Relaxed structures from a DFT study of the Σ19 (116)[1-10] symmetric tilt grain boundary in rock-salt TiN

They can include metastable forms and reference structures, such as a clean host or a free molecule. Learned potentials proposed many of the starting structures, and made any amorphous part.

One form of the boundary (88 N and 88 Ti atoms), relaxed in r2SCAN:
176
Lattice="2.9926 0 0 0 18.4476 0 0 0 32.6166" pbc="T T T"
N 0.748 0.727 0.198
Ti 0.748 9.959 0.161
Ti 2.244 2.191 0.527
N 2.244 11.404 0.53
N 0.748 3.636 0.889
Ti 0.748 12.866 0.856
Ti 2.244 5.101 1.186
N 2.244 14.319 1.21
N 0.748 6.559 1.521
Ti 0.748 15.779 1.538
Ti 2.244 8.012 1.902
N 2.244 17.24 1.893
N 0.748 9.468 2.223
Ti 0.748 0.241 2.286
N 2.244 1.706 2.6
Ti 2.244 10.914 2.587
N 0.748 12.379 2.918
Ti 0.748 3.163 2.951
N 2.244 4.617 3.264
Ti 2.244 13.839 3.29
Ti 0.748 6.06 3.549
N 0.748 15.29 3.631
Ti 2.244 16.75 3.916
N 2.244 7.523 3.956
Ti 0.748 8.992 4.286
N 0.748 18.203 4.335
Ti 2.244 1.233 4.67
N 2.244 10.419 4.67
N 0.748 2.678 5.005
Ti 0.748 11.906 4.959
N 2.244 13.377 5.286
Ti 2.244 4.177 5.41
N 0.748 5.634 5.626
Ti 0.748 14.888 5.646
Ti 2.244 7.069 5.886
N 2.244 16.258 6.062
Ti 0.748 17.722 6.266
N 0.748 8.441 6.419
Ti 2.244 9.883 6.657
N 2.244 0.644 6.821
Ti 0.748 2.117 7.023
N 0.748 11.35 7.067
N 2.244 3.556 7.222
Ti 2.244 12.717 7.241
Ti 2.244 3.493 9.083
N 2.244 12.78 9.102
N 0.748 2.127 9.257
Ti 0.748 11.341 9.301
N 2.244 9.868 9.503
Ti 2.244 0.659 9.668
N 0.748 17.665 9.905
Ti 0.748 8.498 10.058
N 2.244 7.034 10.263
Ti 2.244 16.293 10.438
Ti 0.748 5.664 10.678
N 0.748 14.858 10.698
Ti 2.244 13.401 10.914
N 2.244 4.153 11.039
N 0.748 11.901 11.319
Ti 0.748 2.683 11.365
N 2.244 1.195 11.654
Ti 2.244 10.457 11.655
N 0.748 8.979 11.989
Ti 0.748 18.216 12.039
Ti 2.244 7.526 12.408
N 2.244 16.747 12.368
N 0.748 6.066 12.693
Ti 0.748 15.283 12.775
Ti 2.244 4.615 13.034
N 2.244 13.841 13.06
N 0.748 3.155 13.406
Ti 0.748 12.387 13.373
Ti 2.244 1.69 13.737
N 2.244 10.93 13.724
Ti 0.748 9.464 14.038
N 0.748 0.245 14.101
N 2.244 8.016 14.431
Ti 2.244 17.236 14.422
Ti 0.748 6.555 14.786
N 0.748 15.783 14.803
N 2.244 5.095 15.114
Ti 2.244 14.325 15.138
N 0.748 12.86 15.435
Ti 0.748 3.642 15.468
N 2.244 2.18 15.794
Ti 2.244 11.415 15.797
N 0.748 9.951 16.127
Ti 0.748 0.735 16.163
Ti 2.244 8.489 16.469
N 2.244 17.721 16.506
N 0.748 7.044 16.838
Ti 0.748 16.257 16.835
Ti 2.244 5.582 17.165
N 2.244 14.811 17.197
N 0.748 4.129 17.519
Ti 0.748 13.347 17.494
Ti 2.244 2.669 17.846
N 2.244 11.889 17.829
N 0.748 1.208 18.202
Ti 0.748 10.435 18.21
N 2.244 8.979 18.531
Ti 2.244 18.207 18.594
Ti 0.748 7.534 18.895
N 0.748 16.742 18.908
N 2.244 6.068 19.226
Ti 2.244 15.284 19.26
Ti 0.748 4.609 19.598
N 0.748 13.83 19.572
N 2.244 3.158 19.94
Ti 2.244 12.388 19.857
Ti 0.748 1.698 20.224
N 0.748 10.924 20.264
N 2.244 0.245 20.643
Ti 2.244 9.455 20.594
N 0.748 8.028 20.978
Ti 0.748 17.214 20.978
Ti 2.244 6.541 21.268
N 2.244 15.77 21.313
N 0.748 5.071 21.594
Ti 0.748 14.27 21.718
N 2.244 12.813 21.934
Ti 2.244 3.56 21.955
Ti 0.748 11.378 22.194
N 0.748 2.19 22.37
Ti 2.244 0.726 22.574
N 2.244 10.007 22.727
Ti 0.748 8.565 22.965
N 0.748 17.803 23.129
Ti 2.244 16.331 23.331
N 2.244 7.097 23.375
Ti 0.748 5.731 23.55
N 0.748 14.892 23.531
N 0.748 5.668 25.41
Ti 0.748 14.955 25.391
Ti 2.244 7.107 25.61
N 2.244 16.321 25.566
N 0.748 8.58 25.812
Ti 0.748 17.789 25.976
N 2.244 0.783 26.213
Ti 2.244 9.949 26.366
N 0.748 11.414 26.571
Ti 0.748 2.154 26.746
N 2.244 3.59 27.007
Ti 2.244 12.784 26.986
Ti 0.748 5.047 27.222
N 0.748 14.295 27.347
N 2.244 6.546 27.628
Ti 2.244 15.765 27.673
Ti 0.748 7.99 27.963
N 0.748 17.252 27.963
Ti 2.244 0.232 28.347
N 2.244 9.469 28.297
N 0.748 1.7 28.676
Ti 0.748 10.922 28.717
N 2.244 12.381 29.001
Ti 2.244 3.164 29.083
Ti 0.748 13.833 29.342
N 0.748 4.606 29.369
Ti 2.244 6.06 29.681
N 2.244 15.292 29.714
N 0.748 7.518 30.033
Ti 0.748 16.757 30.046
Ti 2.244 8.983 30.347
N 2.244 18.203 30.41
Ti 0.748 1.212 30.731
N 0.748 10.432 30.739
N 2.244 2.665 31.112
Ti 2.244 11.893 31.095
Ti 0.748 4.123 31.447
N 0.748 13.353 31.422
N 2.244 5.588 31.743
Ti 2.244 14.806 31.776
Ti 0.748 7.033 32.106
N 0.748 16.268 32.103
N 2.244 8.497 32.435
Ti 2.244 17.713 32.471

One form of the boundary (86 N and 86 Ti atoms), relaxed in r2SCAN:
172
Lattice="2.9926 0 0 0 18.4476 0 0 0 31.9178" pbc="T T T"
N 0.748 0.755 0.17
Ti 0.748 9.977 0.189
Ti 2.244 2.209 0.484
N 2.244 11.422 0.573
N 0.748 3.668 0.805
Ti 0.748 12.883 0.905
Ti 2.244 5.13 1.139
N 2.244 14.337 1.242
N 0.748 6.596 1.478
Ti 0.748 15.8 1.598
Ti 2.244 8.049 1.899
N 2.244 17.261 1.904
Ti 0.748 0.261 2.258
N 0.748 9.501 2.259
N 2.244 1.72 2.558
Ti 2.244 10.957 2.645
Ti 0.748 3.181 2.867
N 0.748 12.396 2.997
N 2.244 4.647 3.183
Ti 2.244 13.828 3.27
Ti 0.748 6.091 3.485
N 0.748 15.301 3.656
N 2.244 7.554 3.944
Ti 2.244 16.776 3.966
Ti 0.748 9.035 4.33
N 0.748 18.206 4.333
Ti 2.244 1.222 4.631
N 2.244 10.463 4.731
N 0.748 2.693 4.891
Ti 0.748 11.949 5.191
Ti 2.244 4.211 5.272
N 2.244 13.414 5.369
N 0.748 5.634 5.544
Ti 0.748 14.862 5.591
Ti 2.244 7.052 5.855
N 2.244 16.251 6.096
Ti 0.748 17.704 6.297
N 0.748 8.405 6.433
Ti 2.244 9.856 6.738
N 2.244 0.658 6.823
Ti 0.748 2.162 6.9
N 0.748 11.28 7.022
N 2.244 3.588 7.056
Ti 2.244 3.517 8.894
Ti 0.748 11.186 8.913
N 0.748 2.154 9.031
N 2.244 9.838 9.139
Ti 2.244 0.655 9.198
N 0.748 17.652 9.5
Ti 0.748 8.418 9.704
N 2.244 6.982 9.938
Ti 2.244 16.266 10.025
N 0.748 14.807 10.2
Ti 0.748 5.645 10.409
Ti 2.244 13.403 10.605
N 2.244 4.14 10.809
N 0.748 11.891 10.905
Ti 0.748 2.63 11.112
N 2.244 1.162 11.323
Ti 2.244 10.455 11.287
N 0.748 8.957 11.631
Ti 0.748 18.201 11.664
N 2.244 16.727 11.97
Ti 2.244 7.509 12.085
Ti 0.748 15.272 12.338
N 0.748 6.054 12.41
N 2.244 13.802 12.617
Ti 2.244 4.599 12.76
Ti 0.748 12.35 12.95
N 0.748 3.133 13.126
N 2.244 10.899 13.346
Ti 2.244 1.662 13.435
N 0.748 0.213 13.735
Ti 0.748 9.429 13.688
Ti 2.244 17.199 14.038
N 2.244 7.995 14.109
N 0.748 15.747 14.39
Ti 0.748 6.541 14.481
Ti 2.244 14.29 14.719
N 2.244 5.082 14.821
N 0.748 12.827 15.034
Ti 0.748 3.619 15.167
Ti 2.244 11.387 15.426
N 2.244 2.159 15.491
Ti 0.748 0.699 15.8
N 0.748 9.923 15.773
Ti 2.244 8.47 16.148
N 2.244 17.693 16.129
Ti 0.748 16.239 16.443
N 0.748 7.026 16.532
N 2.244 14.779 16.764
Ti 2.244 5.565 16.864
Ti 0.748 13.318 17.098
N 0.748 4.11 17.201
N 2.244 11.852 17.437
Ti 2.244 2.647 17.557
N 0.748 1.187 17.863
Ti 0.748 10.398 17.858
N 2.244 8.947 18.217
Ti 2.244 18.187 18.217
N 0.748 16.728 18.516
Ti 0.748 7.491 18.604
Ti 2.244 15.267 18.826
N 2.244 6.052 18.956
N 0.748 13.801 19.142
Ti 0.748 4.62 19.229
Ti 2.244 12.357 19.444
N 2.244 3.147 19.615
Ti 0.748 1.672 19.925
N 0.748 10.894 19.903
N 2.244 0.242 20.292
Ti 2.244 9.413 20.289
Ti 0.748 17.225 20.59
N 0.748 7.985 20.69
N 2.244 15.754 20.85
Ti 2.244 6.498 21.15
Ti 0.748 14.237 21.231
N 0.748 5.034 21.328
Ti 2.244 3.586 21.55
N 2.244 12.814 21.503
Ti 0.748 11.396 21.814
N 0.748 2.197 22.055
Ti 2.244 0.744 22.256
N 2.244 10.043 22.392
Ti 0.748 8.592 22.697
N 0.748 17.79 22.782
Ti 2.244 16.286 22.858
N 2.244 7.168 22.981
N 0.748 14.86 23.015
Ti 2.244 7.262 24.872
Ti 0.748 14.931 24.853
N 2.244 16.293 24.99
N 0.748 8.61 25.098
Ti 0.748 17.793 25.157
N 2.244 0.795 25.459
Ti 2.244 10.03 25.663
N 0.748 11.465 25.897
Ti 0.748 2.181 25.983
N 2.244 3.641 26.159
Ti 2.244 12.803 26.368
Ti 0.748 5.044 26.564
N 0.748 14.307 26.768
N 2.244 6.557 26.864
Ti 2.244 15.817 27.071
Ti 0.748 7.992 27.245
N 0.748 17.286 27.282
Ti 2.244 0.246 27.623
N 2.244 9.49 27.589
N 0.748 1.721 27.929
Ti 0.748 10.939 28.044
Ti 2.244 3.175 28.297
N 2.244 12.394 28.369
N 0.748 4.646 28.576
Ti 0.748 13.849 28.719
Ti 2.244 6.098 28.909
N 2.244 15.315 29.085
N 0.748 7.549 29.305
Ti 0.748 16.785 29.394
Ti 2.244 9.018 29.647
N 2.244 18.235 29.693
Ti 0.748 1.248 29.997
N 0.748 10.452 30.068
N 2.244 2.7 30.349
Ti 2.244 11.907 30.44
Ti 0.748 4.157 30.678
N 0.748 13.366 30.78
N 2.244 5.62 30.992
Ti 2.244 14.829 31.125
Ti 0.748 7.061 31.385
N 0.748 16.289 31.45
N 2.244 8.525 31.731
Ti 2.244 17.749 31.759

One form of the boundary (88 N and 88 Ti atoms), relaxed in r2SCAN:
176
Lattice="2.9926 0 0 0 18.4476 0 0 0 31.7751" pbc="T T T"
Ti 2.244 9.946 0.142
N 2.244 0.732 0.224
N 0.748 11.407 0.494
Ti 0.748 2.196 0.553
N 2.244 3.638 0.912
Ti 2.244 12.867 0.854
Ti 0.748 5.102 1.153
N 0.748 14.315 1.207
N 2.244 6.553 1.496
Ti 2.244 15.77 1.547
Ti 0.748 8.011 1.87
N 0.748 17.238 1.904
N 2.244 9.469 2.191
Ti 2.244 0.24 2.313
Ti 0.748 10.915 2.53
N 0.748 1.708 2.626
N 2.244 12.366 2.902
Ti 2.244 3.18 3.004
N 0.748 4.613 3.302
Ti 0.748 13.817 3.282
Ti 2.244 6.036 3.535
N 2.244 15.275 3.61
N 0.748 7.535 3.907
Ti 0.748 16.728 3.925
Ti 2.244 9.018 4.239
N 2.244 18.177 4.343
N 0.748 10.424 4.629
Ti 0.748 1.213 4.674
N 2.244 2.675 5.011
Ti 2.244 11.886 4.967
N 0.748 13.356 5.323
N 2.244 5.727 5.546
Ti 2.244 14.867 5.583
Ti 0.748 4.194 5.738
Ti 0.748 7.111 5.828
N 0.748 16.201 6.072
Ti 2.244 17.637 6.274
N 2.244 8.454 6.379
Ti 0.748 9.865 6.693
N 0.748 0.548 6.845
N 2.244 11.324 6.911
Ti 2.244 1.934 6.954
N 2.244 4.038 7.297
Ti 0.748 12.853 7.325
Ti 0.748 3.629 8.568
N 2.244 13.262 8.596
Ti 2.244 11.158 8.939
N 2.244 2.1 8.982
N 0.748 9.772 9.048
Ti 0.748 0.642 9.2
N 2.244 17.678 9.514
Ti 2.244 8.413 9.619
N 0.748 6.978 9.821
Ti 0.748 16.335 10.065
Ti 0.748 13.417 10.155
Ti 2.244 5.643 10.31
N 2.244 14.95 10.347
N 0.748 4.132 10.57
Ti 2.244 2.662 10.926
N 2.244 11.898 10.882
Ti 0.748 10.437 11.219
N 0.748 1.2 11.264
N 2.244 8.953 11.55
Ti 2.244 18.242 11.654
Ti 0.748 7.505 11.968
N 0.748 16.759 11.986
N 2.244 6.051 12.283
Ti 2.244 15.26 12.358
Ti 0.748 4.593 12.611
N 0.748 13.837 12.591
Ti 2.244 12.404 12.889
N 2.244 3.142 12.991
N 0.748 10.931 13.267
Ti 0.748 1.691 13.363
Ti 2.244 9.464 13.58
N 2.244 0.245 13.702
N 0.748 8.014 13.989
Ti 0.748 17.235 14.023
Ti 2.244 6.546 14.346
N 2.244 15.777 14.397
N 0.748 5.091 14.686
Ti 0.748 14.326 14.74
Ti 2.244 3.643 15.039
N 2.244 12.862 14.982
Ti 0.748 11.42 15.34
N 0.748 2.183 15.399
N 2.244 9.956 15.669
Ti 2.244 0.722 15.752
Ti 0.748 8.502 16.029
N 0.748 17.716 16.112
N 2.244 7.041 16.381
Ti 2.244 16.252 16.44
Ti 0.748 5.581 16.742
N 0.748 14.809 16.799
Ti 2.244 13.346 17.041
N 2.244 4.133 17.095
Ti 0.748 2.678 17.434
N 0.748 11.895 17.383
N 2.244 1.21 17.792
Ti 2.244 10.436 17.758
N 0.748 8.979 18.078
Ti 0.748 18.207 18.201
Ti 2.244 7.533 18.418
N 2.244 16.74 18.513
N 0.748 6.081 18.789
Ti 0.748 15.268 18.892
Ti 2.244 4.63 19.169
N 2.244 13.835 19.189
Ti 0.748 12.411 19.422
N 0.748 3.173 19.498
Ti 2.244 1.719 19.813
N 2.244 10.913 19.795
Ti 0.748 9.43 20.127
N 0.748 0.271 20.231
N 2.244 8.024 20.517
Ti 2.244 17.235 20.561
Ti 0.748 6.562 20.855
N 0.748 15.773 20.899
N 2.244 5.091 21.211
N 0.748 12.721 21.433
Ti 0.748 3.581 21.471
Ti 2.244 14.254 21.625
Ti 2.244 11.337 21.715
N 2.244 2.246 21.959
Ti 0.748 0.81 22.162
N 0.748 9.993 22.267
Ti 2.244 8.582 22.581
N 2.244 17.9 22.733
N 0.748 7.124 22.799
Ti 0.748 16.514 22.842
Ti 2.244 5.595 23.212
N 0.748 14.41 23.184
N 0.748 5.186 24.484
Ti 2.244 14.819 24.456
Ti 0.748 7.29 24.826
N 2.244 8.676 24.935
N 0.748 16.348 24.869
Ti 2.244 17.806 25.087
N 0.748 0.769 25.401
Ti 0.748 10.034 25.506
N 2.244 11.47 25.709
Ti 2.244 2.113 25.953
Ti 2.244 5.03 26.043
N 0.748 3.497 26.235
Ti 0.748 12.805 26.197
N 2.244 14.315 26.458
N 0.748 6.549 26.769
Ti 0.748 15.786 26.813
Ti 2.244 8.011 27.107
N 2.244 17.247 27.151
N 0.748 9.495 27.438
Ti 0.748 0.206 27.541
N 2.244 1.689 27.873
Ti 2.244 10.943 27.855
Ti 0.748 3.187 28.246
N 0.748 12.396 28.17
N 2.244 4.611 28.479
Ti 2.244 13.854 28.499
Ti 0.748 6.044 28.777
N 0.748 15.305 28.879
N 2.244 7.516 29.155
Ti 2.244 16.757 29.251
Ti 0.748 8.984 29.467
N 0.748 18.202 29.59
Ti 2.244 1.213 29.91
N 2.244 10.434 29.876
Ti 0.748 11.902 30.234
N 0.748 2.671 30.285
Ti 2.244 4.122 30.628
N 2.244 13.357 30.574
N 0.748 5.586 30.869
Ti 0.748 14.805 30.926
Ti 2.244 7.028 31.228
N 2.244 16.264 31.287
N 0.748 8.492 31.556
Ti 0.748 17.726 31.639

The cleaved cell (88 N and 88 Ti atoms, net moment 1.9 μB), relaxed in r2SCAN:
176
Lattice="2.9926 0 0 0 18.4476 0 0 0 45.6166" pbc="T T F"
Ti 2.244 3.433 7.423
N 2.244 12.597 7.402
N 0.748 2.121 7.578
Ti 0.748 11.412 7.725
N 2.244 9.871 7.959
Ti 2.244 0.698 8.126
N 0.748 17.708 8.29
Ti 0.748 8.508 8.437
N 2.244 7.047 8.601
Ti 2.244 16.333 8.784
Ti 0.748 5.675 9
N 0.748 14.875 8.977
Ti 2.244 13.438 9.114
N 2.244 4.136 9.291
N 0.748 11.915 9.636
Ti 0.748 2.694 9.702
N 2.244 1.205 10.045
Ti 2.244 10.433 10.059
N 0.748 8.978 10.36
Ti 0.748 18.208 10.426
Ti 2.244 7.527 10.737
N 2.244 16.746 10.719
N 0.748 6.061 11.018
Ti 0.748 15.283 11.099
Ti 2.244 4.601 11.334
N 2.244 13.84 11.357
N 0.748 3.164 11.747
Ti 0.748 12.413 11.7
Ti 2.244 1.705 12.084
N 2.244 10.944 12.079
Ti 0.748 9.47 12.389
N 0.748 0.251 12.465
N 2.244 8.017 12.775
Ti 2.244 17.231 12.764
Ti 0.748 6.544 13.122
N 0.748 15.78 13.135
N 2.244 5.095 13.433
Ti 2.244 14.327 13.476
Ti 0.748 3.66 13.809
N 0.748 12.869 13.768
N 2.244 2.189 14.14
Ti 2.244 11.423 14.122
Ti 0.748 0.734 14.513
N 0.748 9.954 14.473
Ti 2.244 8.492 14.819
N 2.244 17.723 14.852
N 0.748 7.045 15.172
Ti 0.748 16.26 15.175
Ti 2.244 5.586 15.503
N 2.244 14.814 15.531
Ti 0.748 13.352 15.837
N 0.748 4.133 15.859
Ti 2.244 2.675 16.188
N 2.244 11.893 16.166
N 0.748 1.212 16.549
Ti 0.748 10.445 16.552
N 2.244 8.983 16.874
Ti 2.244 18.212 16.941
Ti 0.748 7.532 17.227
N 0.748 16.746 17.252
N 2.244 6.073 17.568
Ti 2.244 15.283 17.595
Ti 0.748 4.614 17.939
N 0.748 13.835 17.913
Ti 2.244 12.391 18.201
N 2.244 3.162 18.284
Ti 0.748 1.699 18.572
N 0.748 10.93 18.607
Ti 2.244 9.456 18.933
N 2.244 0.251 18.989
N 0.748 8.035 19.319
Ti 0.748 17.22 19.322
Ti 2.244 6.551 19.612
N 2.244 15.778 19.654
N 0.748 5.078 19.931
Ti 0.748 14.277 20.057
Ti 2.244 3.566 20.299
N 2.244 12.818 20.278
Ti 0.748 11.387 20.535
N 0.748 2.198 20.714
Ti 2.244 0.735 20.921
N 2.244 10.01 21.066
Ti 0.748 8.568 21.317
N 0.748 17.81 21.474
N 2.244 7.1 21.714
Ti 2.244 16.338 21.678
Ti 0.748 5.733 21.888
N 0.748 14.9 21.868
N 0.748 5.677 23.749
Ti 0.748 14.957 23.728
Ti 2.244 7.115 23.939
N 2.244 16.324 23.903
N 0.748 8.586 24.142
Ti 0.748 17.792 24.3
N 2.244 0.786 24.55
Ti 2.244 9.959 24.695
N 0.748 11.422 24.903
Ti 0.748 2.164 25.082
N 2.244 3.594 25.339
Ti 2.244 12.79 25.318
Ti 0.748 5.053 25.559
N 0.748 14.302 25.685
N 2.244 6.554 25.963
Ti 2.244 15.775 26.005
Ti 0.748 7.996 26.294
N 0.748 17.259 26.297
N 2.244 9.475 26.628
Ti 2.244 0.232 26.684
N 0.748 1.706 27.009
Ti 0.748 10.922 27.045
N 2.244 12.386 27.333
Ti 2.244 3.167 27.416
N 0.748 4.611 27.704
Ti 0.748 13.838 27.677
Ti 2.244 6.059 28.021
N 2.244 15.296 28.049
N 0.748 7.522 28.365
Ti 0.748 16.755 28.39
Ti 2.244 8.988 28.676
N 2.244 18.207 28.743
Ti 0.748 1.221 29.065
N 0.748 10.436 29.068
Ti 2.244 11.899 29.429
N 2.244 2.669 29.451
Ti 0.748 4.128 29.78
N 0.748 13.357 29.758
N 2.244 5.59 30.085
Ti 2.244 14.81 30.114
Ti 0.748 7.036 30.441
N 0.748 16.268 30.445
N 2.244 8.499 30.764
Ti 2.244 17.716 30.797
N 0.748 0.73 31.144
Ti 0.748 9.958 31.103
Ti 2.244 2.199 31.495
N 2.244 11.413 31.477
N 0.748 3.645 31.848
Ti 0.748 12.884 31.808
Ti 2.244 5.103 32.141
N 2.244 14.319 32.183
N 0.748 6.556 32.482
Ti 0.748 15.768 32.494
N 2.244 17.24 32.842
Ti 2.244 8.008 32.852
Ti 0.748 0.246 33.228
N 0.748 9.475 33.152
N 2.244 1.72 33.538
Ti 2.244 10.929 33.532
Ti 0.748 3.19 33.916
N 0.748 12.388 33.869
N 2.244 4.616 34.26
Ti 2.244 13.825 34.282
Ti 0.748 6.059 34.517
N 0.748 15.285 34.598
N 2.244 7.522 34.897
Ti 2.244 16.751 34.88
Ti 0.748 8.984 35.19
N 0.748 18.202 35.257
Ti 2.244 1.209 35.558
N 2.244 10.429 35.572
Ti 0.748 11.918 35.915
N 0.748 2.691 35.981
N 2.244 13.36 36.325
Ti 2.244 4.214 36.503
N 0.748 5.651 36.639
Ti 0.748 14.899 36.617
Ti 2.244 7.11 36.833
N 2.244 16.27 37.015
Ti 0.748 17.732 37.179
N 0.748 8.484 37.327
Ti 2.244 9.921 37.49
N 2.244 0.647 37.658
Ti 0.748 2.188 37.891
N 0.748 11.345 38.039
N 2.244 3.373 38.215
Ti 2.244 12.657 38.194
